Relaxed point defects in CaYMgNbO6 (P21)

Each is one defect in a periodic cell, named by the atoms that it adds and removes. Nearby atoms may have rearranged, and its site needn't be the most stable one. Unless it was free, the lattice is the bulk crystal's, which may come from another functional.

One interstitial Cl atom (Ca8ClMg8Nb8O48Y8, charge -1), loosely relaxed in r2SCAN:
81
Lattice="-10.7717 0 -0.0378 -5.3722 5.6222 7.7596 5.3722 5.6222 -7.7596" pbc="T T T"
Mg -4.051 5.68 -5.903
Mg 1.288 5.672 -5.892
O -0.591 6.331 -5.908
O -5.785 6.757 -5.543
O -7.285 3.081 -3.975
O -1.9 3.092 -3.993
Ca -4.277 8.122 -4.017
Ca -1.139 5.349 -3.9
Ca -6.746 5.394 -3.924
O -3.473 5.82 -3.919
O 1.743 5.876 -3.878
O -0.484 7.529 -3.899
Ca 1.485 8.386 -3.804
O 0.385 3.891 -2.358
O -5.685 6.753 -2.358
O -5.092 4.017 -2.346
Mg -1.369 8.389 -2.206
Nb -3.993 5.656 -2.067
Mg -6.753 2.899 -1.962
Mg -1.37 2.881 -1.992
Nb 1.262 5.636 -1.989
Mg -6.691 8.586 -2.038
O -0.462 6.436 -1.895
O -8.423 7.372 -1.601
O -8.41 1.691 -1.525
O -3.022 1.726 -1.481
O -2.478 4.531 -1.457
O -7.828 4.601 -1.531
O -3.029 7.32 -1.49
Y -6.72 6.237 -0.355
Y -6.808 0.41 -0.148
Y -1.487 0.41 -0.078
Y -9.385 3.142 -0.063
O -4.665 5.459 -0.09
O -6.088 8.337 -0.108
Y -9.397 8.872 -0.109
Y -3.92 8.867 -0.063
O -4.604 11.031 -0.149
O -10.072 11.103 -0.096
O -6.146 2.566 0.013
O -0.748 2.596 -0.046
Y -4.066 3.215 0
O -10.002 5.358 -0.026
Y -1.43 6.032 0.033
O -0.788 8.272 0.003
O -7.865 10.056 1.25
O -8.356 7.402 1.271
O -2.961 1.735 1.392
O -8.376 1.779 1.443
O -2.441 4.473 1.411
Cl -7.63 4.635 1.394
O -3.002 7.401 1.429
O -2.421 10.146 1.379
Nb -1.325 2.862 1.9
Mg -4.128 5.661 1.87
Mg -9.579 5.817 1.884
Nb -6.752 8.494 1.905
Nb -1.353 8.523 1.949
O -10.471 3.924 2.11
Nb -6.578 2.526 2.222
O -5.027 3.783 2.189
O -11.249 6.765 2.214
O -5.781 6.801 2.237
O -10.492 9.549 2.207
O -5.079 9.486 2.176
O -7.656 3.355 3.727
O -12.457 3.069 3.761
Ca -12.095 5.398 3.848
O -3.587 5.817 3.846
O -8.952 6.041 3.808
Ca -4.126 8.139 3.76
Ca -6.73 5.404 3.881
Ca -9.518 8.275 3.873
O -10.421 4.032 5.304
O -11.101 6.762 5.437
O -5.721 6.758 5.439
O -5.075 3.995 5.491
Nb -9.449 5.689 5.67
Nb -4.114 5.699 5.734
O -13.244 4.565 6.139
O -7.814 4.603 6.214

One interstitial Cl atom (Ca8ClMg8Nb8O48Y8, charge +1), loosely relaxed in r2SCAN:
81
Lattice="-10.7717 0 -0.0378 -5.3722 5.6222 7.7596 5.3722 5.6222 -7.7596" pbc="T T T"
Mg -4.19 5.751 -6.028
Mg 1.423 5.68 -5.929
O -5.962 6.62 -5.758
O -0.289 6.76 -5.583
O -7.253 3.101 -3.976
Cl -3.047 4.846 -3.98
Ca -0.584 5.297 -3.951
O -4.216 6.161 -3.964
Ca 1.323 8.184 -3.976
O -1.839 3.208 -3.922
Ca -6.64 5.414 -3.91
O 1.804 5.859 -3.836
Ca -3.939 8.427 -3.833
O -5.052 3.945 -2.336
O 0.418 3.946 -2.277
O -5.061 9.574 -2.287
O -0.29 6.659 -2.178
Mg -6.73 2.86 -1.993
O -5.863 6.6 -2.044
Mg -1.281 8.429 -1.965
Mg -1.331 2.911 -1.926
Nb -4.175 5.645 -1.852
Nb -9.375 5.69 -1.931
Mg -6.718 8.453 -1.943
O -3.024 7.263 -1.565
O -8.368 1.654 -1.495
O -2.983 1.653 -1.479
O -2.441 10.123 -1.53
O -7.819 4.53 -1.426
O -8.372 7.308 -1.38
O -2.53 4.492 -1.241
Y -6.813 0.392 -0.108
Y -1.426 0.412 -0.091
Y -9.325 3.178 -0.052
Y -3.879 8.832 -0.052
O -10.057 11.015 -0.135
O -4.638 11.028 -0.071
O -6.119 2.599 -0.047
O -0.713 2.625 -0.018
Y -3.946 3.174 0.018
O -10.012 5.399 -0.017
O -4.677 5.428 0.023
Y -6.839 5.993 0.032
Y -1.408 5.974 -0.009
O -6.048 8.21 0.012
O -0.752 8.191 -0.008
Y -9.379 8.828 -0.005
O -7.743 10.042 1.226
O -2.393 10.077 1.328
O -8.312 1.69 1.382
O -2.984 1.766 1.411
O -7.781 4.437 1.428
O -2.932 7.327 1.378
O -2.359 4.469 1.509
O -8.309 7.354 1.455
Nb -12.062 2.812 1.921
Nb -6.669 2.806 1.919
Mg -9.429 5.632 1.91
Mg -4.025 5.669 1.944
Nb -12.102 8.46 1.929
Nb -6.652 8.483 1.866
O -10.453 9.489 2.129
O -10.423 3.831 2.213
O -5.063 3.904 2.192
O -5.001 9.508 2.23
O -11.124 6.753 2.29
O -5.75 6.781 2.329
O -12.539 2.904 3.819
O -7.099 2.979 3.814
Ca -12.044 5.279 3.848
Ca -9.571 8.038 3.796
Ca -6.639 5.304 3.866
O -8.901 5.751 3.867
O -3.491 5.845 3.873
Ca -4.081 8.124 3.891
O -4.986 3.925 5.404
O -11.052 6.718 5.41
O -5.67 6.719 5.444
Nb -4.047 5.626 5.725
Nb -9.44 5.663 5.752
O -13.181 4.541 6.213

One interstitial Cl atom (Ca8ClMg8Nb8O48Y8, charge +3), loosely relaxed in r2SCAN:
81
Lattice="-10.7717 0 -0.0378 -5.3722 5.6222 7.7596 5.3722 5.6222 -7.7596" pbc="T T T"
Cl -4.47 6.302 -6.685
Mg 1.324 5.668 -5.834
O -5.69 6.62 -5.667
O -0.372 6.751 -5.549
Mg -3.458 4.711 -5.096
O -2.188 3.335 -4.135
Ca -3.997 8.201 -3.974
O -7.256 2.995 -3.912
Ca -6.686 5.28 -3.867
O 1.821 5.842 -3.882
Ca 1.317 8.162 -3.87
Ca -1.061 5.418 -3.825
O -3.319 5.998 -3.754
O 0.291 3.994 -2.39
O -5.021 3.98 -2.3
O -5.669 6.688 -2.342
O 0.383 9.597 -2.261
O -0.252 6.771 -2.203
Mg -1.381 2.894 -2.005
Nb 1.338 5.634 -2.005
Nb -4.035 5.703 -1.961
Mg -6.705 8.424 -2.034
Mg -6.76 2.831 -1.95
Mg -1.316 8.499 -1.927
O -3.049 1.688 -1.576
O -7.848 4.499 -1.504
O -8.32 7.266 -1.543
O -2.448 4.546 -1.399
O -2.964 7.315 -1.364
O -8.437 1.567 -1.272
Y -9.304 8.723 -0.15
Y -6.717 0.356 -0.096
Y -1.794 0.45 -0.115
Y -4.038 3.22 -0.101
O -10.012 5.423 -0.082
Y -6.823 5.986 -0.098
Y -1.386 6.07 -0.053
O -10.434 10.843 -0.063
O -4.536 11.045 -0.073
O -6.16 2.593 -0.017
O -0.75 2.564 -0.012
Y -9.302 3.277 0.018
O -4.662 5.448 -0.017
O -6.077 8.203 -0.035
Y -3.924 8.799 0.04
O -0.716 8.235 0.053
O -7.785 10.042 1.114
O -8.292 7.317 1.312
O -2.941 1.76 1.385
O -7.702 4.536 1.4
O -2.388 4.572 1.416
O -2.386 10.098 1.433
O -2.963 7.379 1.487
O -8.367 1.975 1.663
Nb -1.403 3.022 1.845
Mg -9.411 5.686 1.863
Mg -4.069 5.709 1.901
Nb -6.686 8.422 1.897
Nb -6.61 2.887 1.991
Nb -12.084 8.437 1.962
O -10.451 3.855 2.133
O -4.981 3.911 2.232
O -5.128 9.557 2.226
O -11.146 6.716 2.254
O -5.729 6.822 2.38
O -10.463 9.448 2.403
O -12.551 2.926 3.702
Ca -12.036 5.313 3.846
O -8.943 5.783 3.836
Ca -4.1 8.209 3.796
O -7.112 3.073 3.859
Ca -6.7 5.356 3.876
O -3.477 5.885 3.86
Ca -9.652 7.977 4.006
O -10.462 3.923 5.359
O -5.651 6.773 5.393
O -11.108 6.665 5.489
Nb -4.047 5.674 5.634
Nb -9.49 5.535 5.676
O -13.22 4.548 6.183
O -7.842 4.519 6.217

One interstitial Cl atom (Ca8ClMg8Nb8O48Y8, charge +5), loosely relaxed in r2SCAN:
81
Lattice="-10.7717 0 -0.0378 -5.3722 5.6222 7.7596 5.3722 5.6222 -7.7596" pbc="T T T"
O -4.794 5.54 -7.578
O -3.142 6.668 -6.13
Mg 1.296 5.698 -5.828
O -5.488 6.632 -5.609
O -0.552 6.685 -5.63
Mg -3.429 4.721 -5.095
O -2.173 3.324 -4.105
O -7.234 2.978 -3.903
O 1.781 5.941 -3.909
Ca -6.718 5.27 -3.834
Ca -1.078 5.42 -3.804
Ca -4.088 8.226 -3.829
O -3.335 5.986 -3.702
Ca 1.395 8.301 -3.727
O -5.015 3.952 -2.29
O 0.318 4.018 -2.324
O -5.697 6.676 -2.314
O -5.104 9.544 -2.281
O -0.277 6.843 -2.236
Nb 1.326 5.765 -2.05
O 0.328 9.676 -2.139
Mg -1.419 2.901 -2.045
Mg -6.698 8.437 -1.969
Mg -6.76 2.836 -1.93
Nb -4.056 5.687 -1.941
Mg -1.363 8.512 -1.941
O -3.043 1.665 -1.613
O -7.862 4.57 -1.586
O -8.345 7.339 -1.553
O -2.452 4.549 -1.363
O -2.999 7.325 -1.355
O -8.44 1.608 -1.228
Y -4.019 3.18 -0.169
Y -9.467 3.418 -0.248
Y -6.693 0.278 -0.092
Y -1.79 0.415 -0.133
O -10.026 5.539 -0.112
Y -6.826 5.964 -0.105
Y -9.329 8.699 -0.062
O -4.483 11.082 -0.053
O -0.834 2.522 -0.026
O -6.166 2.552 -0.003
O -4.687 5.383 0.012
Y -1.425 6.128 -0.042
O -6.05 8.138 -0.003
O -0.762 8.314 0.046
Y -3.94 8.815 0.054
Cl -9.869 1.137 1.034
O -7.786 9.906 1.103
O -7.802 4.305 1.286
O -8.267 7.225 1.327
O -2.918 1.764 1.405
O -2.373 4.614 1.469
O -2.968 7.399 1.497
O -2.357 10.147 1.485
Nb -1.442 3.049 1.846
Mg -9.433 5.625 1.848
Mg -4.086 5.739 1.898
Nb -6.681 8.379 1.92
Nb -6.528 2.927 1.966
O -10.364 3.689 2.008
Nb -12.087 8.461 1.971
O -11.154 6.715 2.208
O -5.132 9.547 2.224
O -4.96 3.87 2.277
O -10.414 9.432 2.344
O -5.751 6.762 2.435
O -12.468 2.97 3.716
O -7.204 3.039 3.779
Ca -12.048 5.38 3.849
O -9.013 5.707 3.816
Ca -4.09 8.235 3.792
O -3.498 5.873 3.871
Ca -6.747 5.373 3.983
Ca -9.655 7.965 3.966
O -11.126 6.67 5.509
O -5.65 6.773 5.472
Nb -9.516 5.56 5.677
Nb -4.016 5.712 5.654
O -13.242 4.547 6.181
O -7.843 4.536 6.177

One interstitial Cl atom (Ca8ClMg8Nb8O48Y8, atomic moments summing to 0.9 μB), loosely relaxed in r2SCAN:
81
Lattice="-10.7717 0 -0.0378 -5.3722 5.6222 7.7596 5.3722 5.6222 -7.7596" pbc="T T T"
Mg -4.059 5.672 -5.902
Mg 1.318 5.654 -5.9
O -0.511 6.388 -5.855
O -5.773 6.772 -5.52
O -7.289 3.098 -3.967
O -1.876 3.084 -3.993
Ca -4.274 8.097 -4.007
Ca -1.161 5.345 -3.875
Ca -6.776 5.414 -3.929
O -3.478 5.823 -3.929
O 1.667 5.924 -3.881
O -0.832 7.639 -3.835
Ca 1.387 8.308 -3.786
O -5.679 6.753 -2.369
O 0.401 3.888 -2.336
O -5.062 3.997 -2.339
O 0.309 9.609 -2.26
Nb -3.996 5.649 -2.078
Mg -6.708 8.578 -2.055
Mg -6.741 2.89 -1.971
Mg -1.363 2.875 -1.995
Nb 1.279 5.631 -1.965
Mg -1.365 8.456 -2.011
O -0.406 6.497 -1.916
O -8.41 7.361 -1.585
O -8.384 1.681 -1.518
O -3.015 1.711 -1.504
O -2.449 4.546 -1.487
O -7.803 4.609 -1.538
O -3.026 7.321 -1.486
Y -6.69 6.251 -0.355
Y -6.767 0.36 -0.158
O -4.593 11.018 -0.153
Y -1.489 0.409 -0.079
Y -9.43 3.125 -0.095
O -4.649 5.445 -0.099
O -6.099 8.355 -0.117
Y -9.387 8.876 -0.094
O -10.07 11.106 -0.09
O -6.125 2.544 -0.006
O -0.773 2.597 -0.041
Y -4.02 3.207 -0.03
O -10.023 5.341 -0.022
Y -1.436 6.035 0.016
O -0.782 8.275 0.009
Y -3.932 8.85 -0.04
O -8.362 7.414 1.295
O -7.835 10.086 1.266
O -2.954 1.72 1.376
O -8.367 1.787 1.422
O -2.44 4.473 1.39
Cl -7.662 4.644 1.371
O -2.987 7.395 1.433
O -2.406 10.148 1.395
Nb -1.344 2.859 1.918
Mg -4.107 5.655 1.86
Mg -9.598 5.811 1.888
Nb -12.118 8.52 1.931
Nb -6.748 8.495 1.9
Nb -6.593 2.539 2.076
O -10.488 3.914 2.147
O -5.041 3.761 2.179
O -11.245 6.768 2.234
O -5.769 6.799 2.196
O -10.473 9.534 2.199
O -5.071 9.488 2.165
O -7.608 3.406 3.673
O -12.559 3.063 3.761
Ca -12.113 5.384 3.843
O -3.613 5.812 3.848
O -8.912 5.998 3.801
Ca -4.126 8.137 3.759
Ca -6.659 5.458 3.864
Ca -9.499 8.25 3.863
O -10.43 4.021 5.278
O -11.084 6.743 5.426
O -5.697 6.768 5.454
Nb -9.44 5.668 5.652
Nb -4.092 5.696 5.748
O -13.23 4.569 6.152
O -7.811 4.575 6.22

One interstitial Cl atom (Ca8ClMg8Nb8O48Y8, charge +2, atomic moments summing to 0.9 μB), loosely relaxed in r2SCAN:
81
Lattice="-10.7717 0 -0.0378 -5.3722 5.6222 7.7596 5.3722 5.6222 -7.7596" pbc="T T T"
Mg -4.184 5.76 -6.04
Mg 1.419 5.685 -5.927
O -5.934 6.658 -5.715
O -0.304 6.761 -5.594
O -7.221 3.084 -3.972
Cl -3.024 4.764 -3.973
Ca -0.59 5.295 -3.963
O -4.149 6.084 -3.97
Ca 1.316 8.188 -3.974
O -1.825 3.147 -3.911
Ca -6.643 5.391 -3.933
O 1.799 5.861 -3.851
Ca -3.98 8.391 -3.855
O 0.421 3.947 -2.281
O -5.029 3.958 -2.308
O -5.06 9.57 -2.283
O -0.3 6.656 -2.179
O -5.864 6.65 -2.101
Mg -6.726 2.859 -1.989
Nb -9.375 5.69 -1.953
Mg -1.286 8.439 -1.972
Mg -1.301 2.87 -1.933
Mg -6.742 8.487 -1.946
Nb -4.236 5.694 -1.804
O -3.036 7.263 -1.555
O -2.972 1.65 -1.475
O -8.364 1.656 -1.504
O -7.806 4.54 -1.456
O -2.439 10.127 -1.52
O -7.822 10.153 -1.461
O -8.373 7.31 -1.39
O -2.509 4.506 -1.323
Y -6.803 0.416 -0.081
Y -1.424 0.406 -0.077
Y -9.324 3.176 -0.062
O -10.064 11.012 -0.133
O -4.638 11.03 -0.065
O -6.13 2.608 -0.047
O -0.706 2.615 -0.022
Y -3.969 3.141 -0.003
O -9.983 5.407 -0.027
O -4.713 5.443 0.032
Y -6.902 5.994 0.023
Y -1.36 6.01 -0.028
O -6.085 8.227 0.028
O -0.752 8.206 -0.018
Y -9.383 8.825 0.007
Y -3.889 8.844 -0.041
O -7.766 10.08 1.324
O -2.391 10.084 1.344
O -8.319 1.705 1.386
O -2.976 1.76 1.4
O -7.782 4.448 1.424
O -2.386 4.458 1.374
O -2.934 7.331 1.376
O -8.3 7.355 1.461
Nb -12.075 2.829 1.911
Nb -6.675 2.821 1.932
Mg -9.43 5.628 1.91
Mg -4.004 5.652 1.946
Nb -6.612 8.417 1.913
Nb -12.108 8.462 1.92
O -10.454 9.491 2.13
O -10.448 3.859 2.211
O -5.062 3.9 2.192
O -4.998 9.497 2.233
O -11.124 6.75 2.258
O -5.727 6.761 2.351
O -12.572 2.977 3.8
O -7.13 2.981 3.816
Ca -9.604 8.01 3.799
Ca -12.003 5.307 3.855
Ca -6.65 5.295 3.893
O -8.913 5.749 3.869
O -3.458 5.824 3.876
Ca -4.045 8.119 3.913
O -4.994 3.931 5.391
O -11.039 6.729 5.423
O -5.652 6.712 5.44
Nb -4.042 5.618 5.726
Nb -9.432 5.654 5.755

One interstitial Cl atom (Ca8ClMg8Nb8O48Y8, charge +4, atomic moments summing to 0.9 μB), loosely relaxed in r2SCAN:
81
Lattice="-10.7717 0 -0.0378 -5.3722 5.6222 7.7596 5.3722 5.6222 -7.7596" pbc="T T T"
Cl -4.403 6.226 -6.48
Mg 1.319 5.688 -5.855
O -5.653 6.648 -5.616
O -0.481 6.712 -5.641
Mg -3.418 4.595 -4.991
O -2.152 3.288 -4.099
O -7.261 2.996 -3.915
O 1.776 5.877 -3.906
Ca -4.039 8.227 -3.942
Ca -6.709 5.278 -3.837
Ca -1.049 5.433 -3.841
O -3.322 6.004 -3.763
Ca 1.36 8.208 -3.79
O 0.305 3.992 -2.368
O -5.004 3.973 -2.308
O -5.672 6.683 -2.32
O -0.263 6.791 -2.213
O 0.355 9.629 -2.222
Mg -6.766 2.828 -1.959
Mg -1.388 2.895 -2.038
Nb -4.025 5.704 -1.96
Nb 1.324 5.661 -2.022
Mg -6.702 8.428 -2.027
Mg -1.326 8.501 -1.936
O -3.041 1.681 -1.593
O -8.328 7.288 -1.568
O -7.843 4.528 -1.547
O -2.44 4.546 -1.392
O -2.966 7.318 -1.366
O -8.431 1.584 -1.283
Y -6.703 0.332 -0.1
Y -1.765 0.451 -0.143
Y -4.026 3.211 -0.148
Y -9.347 3.323 -0.076
O -10.005 5.461 -0.098
Y -6.823 5.984 -0.122
Y -9.289 8.723 -0.135
O -4.531 11.045 -0.078
O -0.7 2.519 0.003
O -6.184 2.598 -0.026
O -4.672 5.429 -0.016
Y -1.388 6.098 -0.045
O -6.079 8.197 -0.028
O -0.712 8.279 0.048
Y -3.922 8.804 0.043
O -10.348 10.932 0.014
O -7.791 10.038 1.158
O -8.276 7.298 1.309
O -2.928 1.759 1.352
O -7.726 4.468 1.37
O -2.399 4.571 1.403
O -2.375 10.117 1.424
O -2.958 7.386 1.482
O -8.529 1.951 1.603
Nb -1.407 3.033 1.832
Mg -9.416 5.683 1.853
Mg -4.062 5.72 1.888
Nb -6.664 8.396 1.899
Nb -6.554 2.921 1.959
Nb -12.086 8.46 1.962
O -10.469 3.883 2.12
O -4.958 3.873 2.236
O -11.147 6.729 2.225
O -5.119 9.55 2.216
O -5.727 6.795 2.398
O -10.464 9.451 2.427
O -12.526 2.921 3.695
O -7.134 3.041 3.809
Ca -12.018 5.325 3.818
O -8.966 5.751 3.827
Ca -4.094 8.213 3.793
Ca -6.723 5.361 3.924
O -3.474 5.871 3.855
Ca -9.673 7.937 4.011
O -10.472 3.918 5.382
O -5.652 6.761 5.426
O -11.112 6.666 5.485
Nb -4.025 5.695 5.631
Nb -9.499 5.532 5.681
O -13.239 4.533 6.204
O -7.839 4.522 6.19
